Relaxed structures from a DFT study of OH adsorbed on a free sheet of graphene

They can include metastable forms and reference structures, such as a clean host or a free molecule. Learned potentials proposed many of the starting structures, and made any amorphous part.

A slab (C50HO, net moment 0.9 μB), relaxed in r2SCAN+rVV10 with the first atom held:
52
Lattice="12.2736 0 0 -6.1368 10.6293 0 0 0 17" pbc="T T F"
C 0 0 5
C 2.455 -0.001 5.005
C 4.909 -0.001 5.016
C 7.364 0 5.018
C 9.819 0 5.011
C 0 1.417 5.006
C 2.455 1.417 5.011
C 4.909 1.415 5.019
C 7.364 1.417 5.019
C 9.819 1.417 5.013
C -1.227 2.126 5.011
C 1.228 2.126 5.01
C 3.682 2.125 5.017
C 6.137 2.125 5.022
C 8.591 2.126 5.018
C -1.228 3.543 5.016
C 1.227 3.543 5.016
C 3.682 3.542 5.021
C 6.137 3.543 5.023
C 8.592 3.543 5.019
C -2.455 4.252 5.017
C -0.001 4.251 5.017
C 2.454 4.251 5.02
C 4.91 4.252 5.023
C 7.365 4.252 5.022
C -2.454 5.669 5.017
C -0.001 5.668 5.019
C 2.454 5.669 5.022
C 4.91 5.669 5.021
C 7.366 5.67 5.019
C -3.681 6.378 5.016
C -1.228 6.375 5.02
C 1.227 6.378 5.021
C 3.682 6.378 5.02
C 6.137 6.378 5.017
C -3.681 7.796 5.008
C -1.228 7.795 5.034
C 1.227 7.796 5.019
C 3.682 7.795 5.016
C 6.137 7.795 5.01
C -4.909 8.504 5.005
C -2.458 8.505 5.008
C 0.001 8.505 5.021
C 2.455 8.504 5.017
C 4.91 8.503 5.01
C -4.909 9.921 5.002
C -2.455 9.919 5.008
C 0 9.92 5.018
C 2.455 9.921 5.016
C 4.91 9.921 5.006
O -1.429 7.902 7.553
H -0.593 7.445 7.734
